Relaxed surfaces of Bi4Sr9Ba3Br12 (Pmmm)

Miller indices refer to the conventional cell with roughly a = 9.2 Å, b = 18.4 Å, c = 6.7 Å. A slab's termination, or an adsorbate's site, needn't be the most stable one. Unless it was free, the lattice is the bulk crystal's, which may come from another functional.

A (001) slab (6 Ba, 8 Bi, 24 Br and 18 Sr atoms), relaxed in r2SCAN with the first 28 atoms held:
56
Lattice="9.2282 0 0 0 18.4565 0 0 0 25.8271" pbc="T T F"
Bi 0 0 11.242
Br 4.614 0 11.242
Sr 2.293 2.29 11.242
Sr 6.935 2.29 11.242
Br 0 4.614 11.242
Bi 4.614 4.594 11.242
Sr 2.311 6.913 11.242
Sr 6.918 6.913 11.242
Bi 0 9.228 11.242
Br 4.614 9.228 11.242
Sr 2.311 11.543 11.242
Sr 6.918 11.543 11.242
Br 0 13.843 11.242
Bi 4.614 13.862 11.242
Sr 2.293 16.166 11.242
Sr 6.935 16.166 11.242
Sr 0 0 14.585
Br 2.238 2.225 14.585
Br 6.99 2.225 14.585
Ba 4.614 4.538 14.585
Br 2.317 6.895 14.585
Br 6.911 6.895 14.585
Ba 0 9.228 14.585
Br 2.317 11.562 14.585
Br 6.911 11.562 14.585
Ba 4.614 13.919 14.585
Br 2.238 16.231 14.585
Br 6.99 16.231 14.585
Ba 4.614 4.535 7.913
Ba 0 9.228 7.912
Ba 4.614 13.922 7.913
Sr 0 0 8.082
Br 2.235 2.215 8.081
Br 6.993 2.215 8.081
Br 2.316 6.889 8.089
Br 6.912 6.889 8.089
Br 2.316 11.567 8.089
Br 6.912 11.567 8.089
Br 2.235 16.242 8.081
Br 6.993 16.242 8.081
Sr 2.299 2.298 17.719
Sr 6.929 2.298 17.719
Sr 2.31 6.916 17.737
Sr 6.918 6.916 17.737
Sr 2.31 11.541 17.737
Sr 6.918 11.541 17.737
Sr 2.299 16.159 17.719
Sr 6.929 16.159 17.719
Br 4.614 0 17.774
Br 0 4.613 17.775
Br 4.614 9.228 17.773
Br 0 13.844 17.775
Bi 0 0 17.996
Bi 4.614 4.6 18.098
Bi 0 9.228 18.105
Bi 4.614 13.857 18.098

A (130) slab (12 Ba, 16 Bi, 48 Br and 36 Sr atoms), relaxed in r2SCAN with the first 42 atoms held:
112
Lattice="13.3694 0 0 0 33.2728 0 0 0 26.0378" pbc="T T F"
Sr 0 32.626 11.104
Br 3.342 32.61 11.116
Sr 6.685 32.626 11.104
Br 10.027 32.61 11.116
Br 0 12.797 11.739
Br 6.685 12.797 11.739
Bi 0 29.423 11.756
Ba 3.342 29.391 11.803
Bi 6.685 29.423 11.756
Ba 10.027 29.391 11.803
Sr 0 9.599 12.371
Br 3.342 9.604 12.351
Sr 6.685 9.599 12.371
Br 10.027 9.604 12.351
Br 3.342 26.131 12.409
Br 10.027 26.131 12.409
Sr 0 26.214 12.385
Sr 6.685 26.214 12.385
Br 0 6.399 13.019
Br 6.685 6.399 13.019
Bi 0 23.035 13.019
Sr 3.342 23.035 13.019
Bi 6.685 23.035 13.019
Sr 10.027 23.035 13.019
Br 3.342 19.938 13.629
Br 10.027 19.938 13.629
Sr 0 3.198 13.667
Br 3.342 3.193 13.686
Sr 6.685 3.198 13.667
Br 10.027 3.193 13.686
Sr 0 19.856 13.652
Sr 6.685 19.856 13.652
Ba 3.342 16.679 14.235
Ba 10.027 16.679 14.235
Br 0 0 14.299
Br 6.685 0 14.299
Bi 0 16.647 14.282
Bi 6.685 16.647 14.282
Sr 0 13.444 14.934
Sr 6.685 13.444 14.934
Br 3.342 13.46 14.922
Br 10.027 13.46 14.922
Bi 6.665 15.323 7.722
Br 10.799 12.3 7.884
Br 3.132 11.973 8.099
Sr 9.675 15.091 8.154
Br 13.28 31.543 8.168
Br 9.837 28.624 8.537
Br 3.805 28.751 8.567
Sr 6.736 28.258 8.736
Sr 13.036 28.678 8.669
Sr 0.261 11.945 8.821
Sr 6.113 12.319 8.763
Bi -0.001 8.848 9.114
Bi 6.693 9.015 9.058
Ba 10.018 9.132 9.124
Ba 3.362 8.824 9.155
Br 6.74 25.356 9.329
Br 13.314 25.56 9.272
Br 3.411 5.67 9.67
Br 10.005 5.816 9.702
Sr 6.581 22.295 9.942
Br 3.33 22.432 9.937
Br 10.092 22.388 9.945
Sr 13.31 22.463 9.915
Sr 13.281 5.744 10.009
Sr 6.733 5.818 9.963
Bi 6.69 2.527 10.362
Bi -0.001 2.561 10.392
Ba 3.33 2.53 10.48
Ba 10.04 2.557 10.483
Br 0.064 19.31 10.548
Br 6.614 19.335 10.592
Sr 6.266 16.209 10.824
Br 10.543 16.058 10.876
Br 3.157 15.916 11.044
Sr 0.186 16.294 11.132
Sr 6.87 29.776 14.906
Br 9.841 30.154 14.994
Sr 12.951 29.861 15.214
Br 3.858 30.012 15.162
Br 13.299 26.735 15.446
Br 6.749 26.76 15.489
Ba 3.355 10.24 15.555
Bi 6.684 10.236 15.645
Ba 10.015 10.267 15.558
Bi 0.005 10.27 15.676
Sr 6.597 7.053 16.029
Sr 0.048 6.979 16.075
Sr 6.626 23.607 16.122
Br 10.015 23.638 16.1
Br 3.407 23.681 16.093
Sr 13.266 23.775 16.096
Br 3.321 6.981 16.336
Br 10.095 7.127 16.368
Br 0.055 20.714 16.708
Br 6.629 20.51 16.766
Ba 3.333 3.665 16.914
Bi 6.684 3.949 16.924
Ba 10.047 3.973 16.883
Bi 0.008 3.782 16.98
Sr 6.946 0.852 17.217
Sr 12.798 0.478 17.275
Sr 0.051 17.812 17.302
Sr 6.351 17.391 17.368
Br 10.49 17.319 17.47
Br 3.153 17.446 17.501
Br 9.817 0.824 17.939
Br 6.596 14.527 17.87
Sr 2.99 30.978 17.884
Br 4.115 0.498 18.154
Bi 13.349 30.747 18.316

A (120) slab (6 Ba, 8 Bi, 24 Br and 18 Sr atoms), relaxed in r2SCAN with the first 28 atoms held:
56
Lattice="6.6847 0 0 0 26.1014 0 0 0 25.7485" pbc="T T F"
Br 3.342 6.534 11.11
Sr 0 0.003 11.209
Br 3.342 0.011 11.191
Br 0 3.263 11.216
Sr 0 6.528 11.195
Br 0 9.788 11.217
Sr 0 13.048 11.238
Br 0 16.313 11.217
Sr 0 19.573 11.225
Br 3.342 19.565 11.242
Br 0 22.839 11.217
Br 3.342 13.042 11.323
Ba 3.342 6.579 14.425
Bi 0 0 14.479
Ba 3.342 0 14.479
Sr 0 3.271 14.476
Br 3.342 3.288 14.468
Bi 0 6.539 14.465
Sr 0 9.809 14.477
Br 3.342 9.895 14.47
Bi 0 13.051 14.479
Sr 3.342 13.051 14.479
Br 3.342 16.207 14.488
Sr 0 16.292 14.481
Ba 3.342 19.522 14.533
Bi 0 19.562 14.493
Sr 0 22.831 14.482
Br 3.342 22.813 14.491
Bi 0 6.525 7.83
Br 3.342 22.86 7.836
Bi 0 0.015 7.863
Ba 3.342 0.052 7.932
Br 3.342 3.371 7.873
Br 3.342 9.682 7.901
Bi 0 13.035 7.882
Br 3.342 16.286 7.868
Bi 0 19.575 7.877
Ba 3.342 19.573 7.98
Sr 0 3.287 8.129
Sr 3.342 6.526 8.053
Sr 0 9.764 8.131
Ba 3.342 12.998 8.052
Sr 0 16.303 8.137
Sr 0 22.847 8.133
Br 0 3.274 17.608
Sr 0 6.535 17.643
Br 0 9.785 17.616
Br 3.342 13.047 17.622
Sr 0 13.051 17.634
Br 0 16.31 17.625
Br 0 22.836 17.618
Sr 0 0.003 17.659
Br 3.342 6.549 17.729
Sr 0 19.57 17.677
Br 3.342 0.009 17.781
Br 3.342 19.56 17.822

A (011) slab (6 Ba, 8 Bi, 24 Br and 18 Sr atoms), relaxed in r2SCAN with the first 18 atoms held:
56
Lattice="9.2282 0 0 0 19.6298 0 0 0 28.4008" pbc="T T F"
Br 2.317 9.732 12.625
Br 6.911 9.732 12.625
Sr 2.293 19.507 12.611
Sr 6.935 19.507 12.611
Bi 4.614 2.043 13.395
Br 0 2.062 13.402
Ba 4.614 11.948 13.428
Sr 2.311 4.224 14.185
Sr 6.918 4.224 14.185
Br 2.238 14.123 14.216
Br 6.99 14.123 14.216
Bi 0 6.4 14.973
Br 4.614 6.4 14.973
Sr 0 16.215 14.973
Br 2.238 18.307 15.731
Br 6.99 18.307 15.731
Sr 2.311 8.577 15.762
Sr 6.918 8.577 15.762
Br 1.634 16.522 7.88
Sr 6.748 7.06 8.292
Bi 0.009 8.831 8.458
Br 4.629 8.978 8.805
Sr 0.057 18.716 8.959
Br 6.891 0.896 9.565
Br 2.222 0.999 9.648
Sr 2.286 10.867 9.637
Sr 6.999 10.943 9.7
Bi 4.618 13.114 10.119
Ba 4.545 3.086 10.253
Br 0.006 13.091 10.366
Sr 2.304 15.309 10.62
Br 6.889 5.301 10.798
Br 2.395 5.2 11.272
Sr 6.853 15.092 11.338
Ba 0.149 7.521 11.657
Bi 9.201 17.332 11.837
Br 4.604 17.419 11.785
Br 9.212 10.688 16.545
Ba 4.766 0.875 16.68
Bi 4.568 10.728 16.66
Sr 2.21 13.026 17.027
Br 6.985 3.209 17.076
Br 2.283 3.116 17.5
Sr 6.931 12.827 17.687
Br 4.611 15.013 17.993
Ba 9.149 5.309 18.095
Bi 9.223 15.034 18.16
Br 6.889 7.435 18.718
Sr 2.375 17.156 18.653
Sr 6.903 17.231 18.721
Br 2.209 7.488 18.78
Br 0.011 19.12 19.596
Ba 4.665 9.392 19.707
Bi 4.622 19.263 19.9
Sr 2.14 1.413 20.04
Br 6.482 11.737 20.496
